Relaxed surfaces of Nb5Sc2Ga3Al20 (Cmmm)

Miller indices refer to the conventional cell with roughly a = 3.9 Å, b = 64.4 Å, c = 3.9 Å. A slab's termination, or an adsorbate's site, needn't be the most stable one. Unless it was free, the lattice is the bulk crystal's, which may come from another functional.

A (010) slab (20 Al, 3 Ga, 5 Nb and 2 Sc atoms), relaxed in RPBE with the first 16 atoms held:
30
Lattice="3.9121 0 0 0 3.9197 0 0 0 45.5536" pbc="T T F"
Al 1.956 0 6.137
Al 0 1.96 6.132
Al 0 0 8.288
Al 1.956 1.96 8.289
Sc 1.956 0 10.525
Ga 0 1.96 10.679
Al 0 0 12.857
Al 1.956 1.96 12.864
Al 1.956 0 14.993
Nb 0 1.96 15.016
Al 0 0 17.18
Al 1.956 1.96 17.18
Nb 1.956 0 19.343
Al 0 1.96 19.341
Al 0 0 21.502
Al 1.956 1.96 21.502
Ga 1.956 0 23.69
Nb 0 1.96 23.691
Al 0 0 25.881
Al 1.956 1.96 25.88
Nb 1.956 0 28.036
Al 0 1.96 28.049
Al 0 0 30.207
Al 1.956 1.96 30.207
Al 1.956 0 32.405
Nb 0 1.96 32.353
Al 0 0 34.535
Al 1.956 1.96 34.535
Ga 0 1.96 36.591
Sc 1.956 0 36.881

A (010) slab (20 Al, 3 Ga, 5 Nb and 2 Sc atoms), relaxed in RPBE with the first 16 atoms held:
30
Lattice="3.9121 0 0 0 3.9197 0 0 0 45.5536" pbc="T T F"
Sc 1.956 0 6.17
Ga 0 1.96 6.462
Al 0 0 8.519
Al 1.956 1.96 8.519
Al 1.956 0 10.668
Nb 0 1.96 10.691
Al 0 0 12.855
Al 1.956 1.96 12.855
Nb 1.956 0 15.018
Al 0 1.96 15.017
Al 0 0 17.177
Al 1.956 1.96 17.178
Ga 1.956 0 19.364
Nb 0 1.96 19.364
Al 0 0 21.552
Al 1.956 1.96 21.551
Nb 1.956 0 23.708
Al 0 1.96 23.722
Al 0 0 25.876
Al 1.956 1.96 25.877
Nb 0 1.96 28.038
Al 1.956 0 28.081
Al 0 0 30.203
Al 1.956 1.96 30.203
Sc 1.956 0 32.532
Ga 0 1.96 32.496
Al 0 0 34.785
Al 1.956 1.96 34.784
Al 1.956 0 36.93
Al 0 1.96 36.942

A (010) slab with H added as an adsorbate (80 Al, 12 Ga, 1 H, 20 Nb and 8 Sc atoms), relaxed in RPBE with the first 64 atoms held:
121
Lattice="0 7.8395 0 -7.8242 -3.9197 0 0 0 45.5536" pbc="T T F"
Al -3.912 -1.96 6.132
Al -5.868 0 6.137
Al -1.956 0 6.137
Al -3.912 1.96 6.132
Al 0 1.96 6.132
Al -5.868 3.92 6.137
Al -1.956 3.92 6.137
Al 0 5.88 6.132
Al -5.868 -1.96 8.289
Al -3.912 0 8.288
Al 0 0 8.288
Al -5.868 1.96 8.289
Al -1.956 1.96 8.289
Al -3.912 3.92 8.288
Al 0 3.92 8.288
Al -1.956 5.88 8.289
Sc -5.868 0 10.525
Sc -1.956 0 10.525
Sc -5.868 3.92 10.525
Sc -1.956 3.92 10.525
Ga -3.912 -1.96 10.679
Ga -3.912 1.96 10.679
Ga 0 1.96 10.679
Ga 0 5.88 10.679
Al -5.868 -1.96 12.864
Al -3.912 0 12.857
Al 0 0 12.857
Al -5.868 1.96 12.864
Al -1.956 1.96 12.864
Al -3.912 3.92 12.857
Al 0 3.92 12.857
Al -1.956 5.88 12.864
Nb -3.912 -1.96 15.016
Al -5.868 0 14.993
Al -1.956 0 14.993
Nb -3.912 1.96 15.016
Nb 0 1.96 15.016
Al -5.868 3.92 14.993
Al -1.956 3.92 14.993
Nb 0 5.88 15.016
Al -5.868 -1.96 17.18
Al -3.912 0 17.18
Al 0 0 17.18
Al -5.868 1.96 17.18
Al -1.956 1.96 17.18
Al -3.912 3.92 17.18
Al 0 3.92 17.18
Al -1.956 5.88 17.18
Al -3.912 -1.96 19.341
Nb -5.868 0 19.343
Nb -1.956 0 19.343
Al -3.912 1.96 19.341
Al 0 1.96 19.341
Nb -5.868 3.92 19.343
Nb -1.956 3.92 19.343
Al 0 5.88 19.341
Al -5.868 -1.96 21.502
Al -3.912 0 21.502
Al 0 0 21.502
Al -5.868 1.96 21.502
Al -1.956 1.96 21.502
Al -3.912 3.92 21.502
Al 0 3.92 21.502
Al -1.956 5.88 21.502
Ga -5.868 -0.001 23.69
Ga -1.956 -0.001 23.69
Nb -3.912 1.959 23.688
Nb 0 1.959 23.688
Ga -5.869 3.918 23.693
Ga -1.957 3.918 23.692
Nb -3.912 5.878 23.688
Nb 0 5.878 23.688
Al -5.869 -1.962 25.878
Al -3.912 -0.002 25.879
Al -5.869 1.957 25.878
Al -1.957 1.958 25.878
Al -3.913 3.917 25.879
Al 0 3.917 25.88
Al -1.956 5.877 25.878
Al 0 7.837 25.879
Nb -5.869 -0.004 28.035
Nb -1.957 -0.004 28.034
Al -3.913 1.956 28.046
Al -0.001 1.956 28.047
Nb -5.868 3.916 28.034
Nb -1.957 3.916 28.035
Al -3.912 5.876 28.046
Al 0 5.877 28.046
Al -5.869 -1.966 30.205
Al -3.912 -0.004 30.203
Al -5.869 1.957 30.204
Al -1.956 1.954 30.204
Al -3.913 3.916 30.203
Al 0 3.915 30.202
Al -1.955 5.877 30.205
Al 0 7.835 30.203
Al -5.858 -0.006 32.395
Al -1.957 -0.006 32.414
Nb -3.912 1.955 32.353
Nb 0 1.958 32.353
Al -5.867 3.915 32.414
Al -1.967 3.915 32.396
Nb -3.912 5.875 32.354
Nb 0 5.87 32.352
Al -5.844 -1.961 34.528
Al -5.844 1.95 34.529
Al -1.981 1.959 34.528
Al 0 3.915 34.494
Al -1.98 5.87 34.53
Al 0 7.832 34.52
Al -3.896 -0.006 34.553
Al -3.928 3.914 34.554
Ga 0 2.028 36.512
Ga 0 5.801 36.517
Ga -3.914 1.954 36.652
Ga -3.91 5.874 36.654
Sc -5.847 -0.006 36.875
Sc -1.832 -0.004 36.906
Sc -5.993 3.915 36.905
Sc -1.976 3.912 36.877
H -0.001 7.822 37.881

A (010) slab with H added as an adsorbate (80 Al, 12 Ga, 1 H, 20 Nb and 8 Sc atoms), relaxed in RPBE with the first 64 atoms held:
121
Lattice="0 7.8395 0 -7.8242 -3.9197 0 0 0 45.5536" pbc="T T F"
Al -3.912 -1.96 6.132
Al -5.868 0 6.137
Al -1.956 0 6.137
Al -3.912 1.96 6.132
Al 0 1.96 6.132
Al -5.868 3.92 6.137
Al -1.956 3.92 6.137
Al 0 5.88 6.132
Al -5.868 -1.96 8.289
Al -3.912 0 8.288
Al 0 0 8.288
Al -5.868 1.96 8.289
Al -1.956 1.96 8.289
Al -3.912 3.92 8.288
Al 0 3.92 8.288
Al -1.956 5.88 8.289
Sc -5.868 0 10.525
Sc -1.956 0 10.525
Sc -5.868 3.92 10.525
Sc -1.956 3.92 10.525
Ga -3.912 -1.96 10.679
Ga -3.912 1.96 10.679
Ga 0 1.96 10.679
Ga 0 5.88 10.679
Al -5.868 -1.96 12.864
Al -3.912 0 12.857
Al 0 0 12.857
Al -5.868 1.96 12.864
Al -1.956 1.96 12.864
Al -3.912 3.92 12.857
Al 0 3.92 12.857
Al -1.956 5.88 12.864
Nb -3.912 -1.96 15.016
Al -5.868 0 14.993
Al -1.956 0 14.993
Nb -3.912 1.96 15.016
Nb 0 1.96 15.016
Al -5.868 3.92 14.993
Al -1.956 3.92 14.993
Nb 0 5.88 15.016
Al -5.868 -1.96 17.18
Al -3.912 0 17.18
Al 0 0 17.18
Al -5.868 1.96 17.18
Al -1.956 1.96 17.18
Al -3.912 3.92 17.18
Al 0 3.92 17.18
Al -1.956 5.88 17.18
Al -3.912 -1.96 19.341
Nb -5.868 0 19.343
Nb -1.956 0 19.343
Al -3.912 1.96 19.341
Al 0 1.96 19.341
Nb -5.868 3.92 19.343
Nb -1.956 3.92 19.343
Al 0 5.88 19.341
Al -5.868 -1.96 21.502
Al -3.912 0 21.502
Al 0 0 21.502
Al -5.868 1.96 21.502
Al -1.956 1.96 21.502
Al -3.912 3.92 21.502
Al 0 3.92 21.502
Al -1.956 5.88 21.502
Nb -3.913 -1.96 23.69
Ga -5.868 0 23.691
Ga -1.957 0 23.691
Nb -3.913 1.96 23.69
Nb 0 1.96 23.69
Ga -5.868 3.92 23.691
Ga -1.956 3.92 23.691
Nb 0 5.879 23.69
Al -5.868 -1.96 25.879
Al -3.912 0 25.88
Al 0 0 25.88
Al -5.868 1.96 25.879
Al -1.956 1.96 25.879
Al -3.912 3.92 25.88
Al 0 3.92 25.88
Al -1.956 5.88 25.879
Al -3.912 -1.959 28.044
Nb -5.868 0 28.038
Nb -1.956 0 28.037
Al -3.912 1.959 28.044
Al 0 1.96 28.044
Nb -5.868 3.92 28.038
Nb -1.957 3.92 28.037
Al 0 5.879 28.044
Al -7.823 -3.92 30.204
Al -5.868 -1.96 30.206
Al -3.913 0 30.206
Al -5.868 1.96 30.206
Al -1.956 1.96 30.205
Al -3.913 3.92 30.204
Al 0.001 3.92 30.206
Al -1.956 5.88 30.205
Nb -3.912 -1.959 32.355
Al -5.868 0 32.402
Al -1.955 0 32.407
Nb -3.912 1.959 32.355
Nb 0 1.96 32.355
Al -5.868 3.92 32.416
Al -1.957 3.92 32.407
Nb 0 5.879 32.355
Al -5.868 -1.957 34.535
Al -3.912 0 34.528
Al 0 0 34.54
Al -5.868 1.957 34.535
Al -1.956 1.96 34.531
Al -3.912 3.92 34.54
Al 0 3.92 34.528
Al -1.956 5.88 34.531
Ga -3.891 -1.932 36.541
Ga -3.891 1.932 36.541
Ga -0.021 1.988 36.541
Ga -0.021 5.852 36.541
Sc -5.868 0 36.886
Sc -1.932 0 36.881
Sc -1.98 3.92 36.881
Sc -5.868 3.92 37.028
H -5.868 3.92 38.904

A (010) slab with N added as an adsorbate (80 Al, 12 Ga, 1 N, 20 Nb and 8 Sc atoms), relaxed in RPBE with the first 64 atoms held:
121
Lattice="0 7.8395 0 -7.8242 -3.9197 0 0 0 45.5536" pbc="T T F"
Al -3.912 -1.96 6.132
Al -5.868 0 6.137
Al -1.956 0 6.137
Al -3.912 1.96 6.132
Al 0 1.96 6.132
Al -5.868 3.92 6.137
Al -1.956 3.92 6.137
Al 0 5.88 6.132
Al -5.868 -1.96 8.289
Al -3.912 0 8.288
Al 0 0 8.288
Al -5.868 1.96 8.289
Al -1.956 1.96 8.289
Al -3.912 3.92 8.288
Al 0 3.92 8.288
Al -1.956 5.88 8.289
Sc -5.868 0 10.525
Sc -1.956 0 10.525
Sc -5.868 3.92 10.525
Sc -1.956 3.92 10.525
Ga -3.912 -1.96 10.679
Ga -3.912 1.96 10.679
Ga 0 1.96 10.679
Ga 0 5.88 10.679
Al -5.868 -1.96 12.864
Al -3.912 0 12.857
Al 0 0 12.857
Al -5.868 1.96 12.864
Al -1.956 1.96 12.864
Al -3.912 3.92 12.857
Al 0 3.92 12.857
Al -1.956 5.88 12.864
Nb -3.912 -1.96 15.016
Al -5.868 0 14.993
Al -1.956 0 14.993
Nb -3.912 1.96 15.016
Nb 0 1.96 15.016
Al -5.868 3.92 14.993
Al -1.956 3.92 14.993
Nb 0 5.88 15.016
Al -5.868 -1.96 17.18
Al -3.912 0 17.18
Al 0 0 17.18
Al -5.868 1.96 17.18
Al -1.956 1.96 17.18
Al -3.912 3.92 17.18
Al 0 3.92 17.18
Al -1.956 5.88 17.18
Al -3.912 -1.96 19.341
Nb -5.868 0 19.343
Nb -1.956 0 19.343
Al -3.912 1.96 19.341
Al 0 1.96 19.341
Nb -5.868 3.92 19.343
Nb -1.956 3.92 19.343
Al 0 5.88 19.341
Al -5.868 -1.96 21.502
Al -3.912 0 21.502
Al 0 0 21.502
Al -5.868 1.96 21.502
Al -1.956 1.96 21.502
Al -3.912 3.92 21.502
Al 0 3.92 21.502
Al -1.956 5.88 21.502
Nb -3.912 -1.96 23.69
Ga -5.868 0 23.689
Ga -1.956 0 23.69
Nb -3.912 1.96 23.69
Nb 0 1.96 23.69
Ga -5.868 3.92 23.689
Ga -1.956 3.92 23.69
Nb 0 5.88 23.69
Al -5.868 -1.96 25.876
Al -3.912 -0.001 25.879
Al 0 0.001 25.879
Al -5.868 1.96 25.877
Al -1.957 1.96 25.877
Al -3.912 3.92 25.879
Al 0 3.919 25.879
Al -1.955 5.88 25.877
Al -3.911 -1.96 28.043
Nb -5.868 -0.001 28.037
Nb -1.956 0 28.037
Al -3.912 1.96 28.043
Al -0.001 1.96 28.043
Nb -5.868 3.921 28.037
Nb -1.956 3.92 28.037
Al 0 5.88 28.043
Al -5.868 -1.96 30.197
Al -3.908 0.002 30.2
Al -0.004 -0.002 30.2
Al -5.868 1.96 30.198
Al -1.956 1.96 30.206
Al -3.908 3.917 30.2
Al -0.004 3.922 30.2
Al -1.957 5.88 30.206
Al -5.868 -0.002 32.383
Al -1.956 0 32.439
Nb -3.908 1.96 32.361
Nb -0.005 1.96 32.365
Al -5.868 3.922 32.383
Al -1.956 3.92 32.439
Nb -3.908 5.88 32.365
Nb -0.004 5.88 32.361
Al -5.868 -1.96 34.439
Al -5.868 1.96 34.491
Al -3.912 -0.037 34.552
Al 0 0.037 34.552
Al -1.951 1.96 34.56
Al 0 3.882 34.552
Al -3.912 3.957 34.552
Al -1.961 5.88 34.56
Ga -3.891 1.96 36.526
Ga -0.022 5.88 36.526
Sc -5.868 -0.034 36.918
Sc -1.956 0 36.909
Sc -1.956 3.92 36.909
Sc -5.868 3.954 36.918
Ga -0.057 1.96 37.647
Ga -3.855 5.88 37.647
N -5.868 -1.96 37.661

A (010) slab with N added as an adsorbate (80 Al, 12 Ga, 1 N, 20 Nb and 8 Sc atoms), relaxed in RPBE with the first 64 atoms held:
121
Lattice="0 7.8395 0 -7.8242 -3.9197 0 0 0 45.5536" pbc="T T F"
Sc -5.868 0 6.17
Sc -1.956 0 6.17
Sc -5.868 3.92 6.17
Sc -1.956 3.92 6.17
Ga -3.912 -1.96 6.462
Ga -3.912 1.96 6.462
Ga 0 1.96 6.462
Ga 0 5.88 6.462
Al -5.868 -1.96 8.519
Al -3.912 0 8.519
Al 0 0 8.519
Al -5.868 1.96 8.519
Al -1.956 1.96 8.519
Al -3.912 3.92 8.519
Al 0 3.92 8.519
Al -1.956 5.88 8.519
Nb -3.912 -1.96 10.691
Al -5.868 0 10.668
Al -1.956 0 10.668
Nb -3.912 1.96 10.691
Nb 0 1.96 10.691
Al -5.868 3.92 10.668
Al -1.956 3.92 10.668
Nb 0 5.88 10.691
Al -5.868 -1.96 12.855
Al -3.912 0 12.855
Al 0 0 12.855
Al -5.868 1.96 12.855
Al -1.956 1.96 12.855
Al -3.912 3.92 12.855
Al 0 3.92 12.855
Al -1.956 5.88 12.855
Al -3.912 -1.96 15.017
Nb -5.868 0 15.018
Nb -1.956 0 15.018
Al -3.912 1.96 15.017
Al 0 1.96 15.017
Nb -5.868 3.92 15.018
Nb -1.956 3.92 15.018
Al 0 5.88 15.017
Al -5.868 -1.96 17.178
Al -3.912 0 17.177
Al 0 0 17.177
Al -5.868 1.96 17.178
Al -1.956 1.96 17.178
Al -3.912 3.92 17.177
Al 0 3.92 17.177
Al -1.956 5.88 17.178
Nb -3.912 -1.96 19.364
Ga -5.868 0 19.364
Ga -1.956 0 19.364
Nb -3.912 1.96 19.364
Nb 0 1.96 19.364
Ga -5.868 3.92 19.364
Ga -1.956 3.92 19.364
Nb 0 5.88 19.364
Al -5.868 -1.96 21.551
Al -3.912 0 21.552
Al 0 0 21.552
Al -5.868 1.96 21.551
Al -1.956 1.96 21.551
Al -3.912 3.92 21.552
Al 0 3.92 21.552
Al -1.956 5.88 21.551
Al -3.912 -1.96 23.725
Nb -5.868 0 23.707
Nb -1.956 0 23.707
Al -3.912 1.96 23.725
Al 0 1.96 23.725
Nb -5.868 3.92 23.707
Nb -1.956 3.92 23.707
Al 0 5.88 23.725
Al -5.868 -1.959 25.878
Al -3.913 0 25.877
Al 0 0 25.877
Al -5.868 1.961 25.878
Al -1.956 1.96 25.877
Al -3.912 3.92 25.877
Al 0.001 3.92 25.877
Al -1.956 5.88 25.877
Nb -3.911 -1.959 28.036
Nb -7.822 1.96 28.04
Nb -3.914 1.96 28.04
Nb -0.001 1.961 28.036
Al -5.868 0 28.089
Al -1.957 0.001 28.086
Al -5.868 3.921 28.089
Al -1.955 3.921 28.086
Al -5.868 -1.957 30.202
Al -7.821 0.002 30.208
Al -3.915 0.002 30.208
Al -5.868 1.957 30.219
Al -1.959 1.961 30.197
Al -7.819 3.92 30.208
Al -3.918 3.92 30.208
Al -1.953 5.881 30.197
Ga -7.813 -1.963 32.51
Ga -3.923 -1.963 32.51
Sc -1.944 0.01 32.517
Sc -5.868 3.903 32.542
Sc -1.968 3.929 32.517
Sc -5.868 -0.002 32.553
Ga -3.907 1.961 32.628
Ga -0.006 5.88 32.628
Al -3.892 -0.004 34.743
Al -1.895 1.955 34.708
Al -0.02 3.916 34.743
Al -2.017 5.875 34.708
Al -5.868 -2.048 34.771
Al -5.868 1.982 34.839
Al -3.882 3.888 34.814
Al -0.03 7.808 34.814
Al -5.868 -0.148 36.81
Al -3.555 1.831 36.864
Al -0.357 5.751 36.864
Al -2.747 -0.744 37.177
Al -1.165 3.176 37.177
Al -7.291 -2.723 37.31
Al -4.446 5.116 37.31
Al -5.868 2.571 37.79
N -5.868 4.346 38.205

A (010) slab (80 Al, 12 Ga, 20 Nb and 8 Sc atoms), relaxed in RPBE with the first 64 atoms held:
120
Lattice="0 7.8395 0 -7.8242 -3.9197 0 0 0 45.5536" pbc="T T F"
Al -3.912 -1.96 6.132
Al -5.868 0 6.137
Al -1.956 0 6.137
Al -3.912 1.96 6.132
Al 0 1.96 6.132
Al -5.868 3.92 6.137
Al -1.956 3.92 6.137
Al 0 5.88 6.132
Al -5.868 -1.96 8.289
Al -3.912 0 8.288
Al 0 0 8.288
Al -5.868 1.96 8.289
Al -1.956 1.96 8.289
Al -3.912 3.92 8.288
Al 0 3.92 8.288
Al -1.956 5.88 8.289
Sc -5.868 0 10.525
Sc -1.956 0 10.525
Sc -5.868 3.92 10.525
Sc -1.956 3.92 10.525
Ga -3.912 -1.96 10.679
Ga -3.912 1.96 10.679
Ga 0 1.96 10.679
Ga 0 5.88 10.679
Al -5.868 -1.96 12.864
Al -3.912 0 12.857
Al 0 0 12.857
Al -5.868 1.96 12.864
Al -1.956 1.96 12.864
Al -3.912 3.92 12.857
Al 0 3.92 12.857
Al -1.956 5.88 12.864
Nb -3.912 -1.96 15.016
Al -5.868 0 14.993
Al -1.956 0 14.993
Nb -3.912 1.96 15.016
Nb 0 1.96 15.016
Al -5.868 3.92 14.993
Al -1.956 3.92 14.993
Nb 0 5.88 15.016
Al -5.868 -1.96 17.18
Al -3.912 0 17.18
Al 0 0 17.18
Al -5.868 1.96 17.18
Al -1.956 1.96 17.18
Al -3.912 3.92 17.18
Al 0 3.92 17.18
Al -1.956 5.88 17.18
Al -3.912 -1.96 19.341
Nb -5.868 0 19.343
Nb -1.956 0 19.343
Al -3.912 1.96 19.341
Al 0 1.96 19.341
Nb -5.868 3.92 19.343
Nb -1.956 3.92 19.343
Al 0 5.88 19.341
Al -5.868 -1.96 21.502
Al -3.912 0 21.502
Al 0 0 21.502
Al -5.868 1.96 21.502
Al -1.956 1.96 21.502
Al -3.912 3.92 21.502
Al 0 3.92 21.502
Al -1.956 5.88 21.502
Nb -3.912 -1.96 23.687
Ga -5.868 0 23.692
Ga -1.956 0 23.692
Nb -3.912 1.96 23.686
Nb 0 1.96 23.687
Ga -5.868 3.92 23.692
Ga -1.956 3.92 23.692
Nb 0 5.88 23.686
Al -5.868 -1.96 25.878
Al -3.912 0 25.879
Al 0 0 25.879
Al -5.868 1.96 25.878
Al -1.956 1.96 25.878
Al -3.912 3.92 25.879
Al 0 3.92 25.879
Al -1.956 5.88 25.878
Al -3.912 -1.96 28.048
Nb -5.868 0 28.032
Nb -1.956 0 28.032
Al -3.912 1.96 28.048
Al 0 1.96 28.048
Nb -5.868 3.92 28.032
Nb -1.956 3.92 28.032
Al 0 5.88 28.048
Al -5.868 -1.96 30.204
Al -3.912 0 30.203
Al 0 0 30.203
Al -5.868 1.96 30.204
Al -1.956 1.96 30.204
Al -3.912 3.92 30.203
Al 0 3.92 30.203
Al -1.956 5.88 30.204
Nb -3.912 -1.96 32.349
Nb -3.912 1.96 32.349
Nb 0 1.96 32.349
Nb 0 5.88 32.349
Al -5.868 0 32.407
Al -1.956 0 32.408
Al -5.868 3.92 32.407
Al -1.956 3.92 32.408
Al -5.868 -1.96 34.531
Al -3.912 0 34.531
Al 0 0 34.531
Al -5.868 1.96 34.531
Al -1.956 1.96 34.531
Al -3.912 3.92 34.531
Al 0 3.92 34.531
Al -1.956 5.88 34.531
Ga -3.912 -1.96 36.59
Ga -3.912 1.96 36.587
Ga 0 1.96 36.59
Ga 0 5.88 36.587
Sc -5.868 0 36.878
Sc -1.956 0 36.878
Sc -5.868 3.92 36.878
Sc -1.956 3.92 36.878
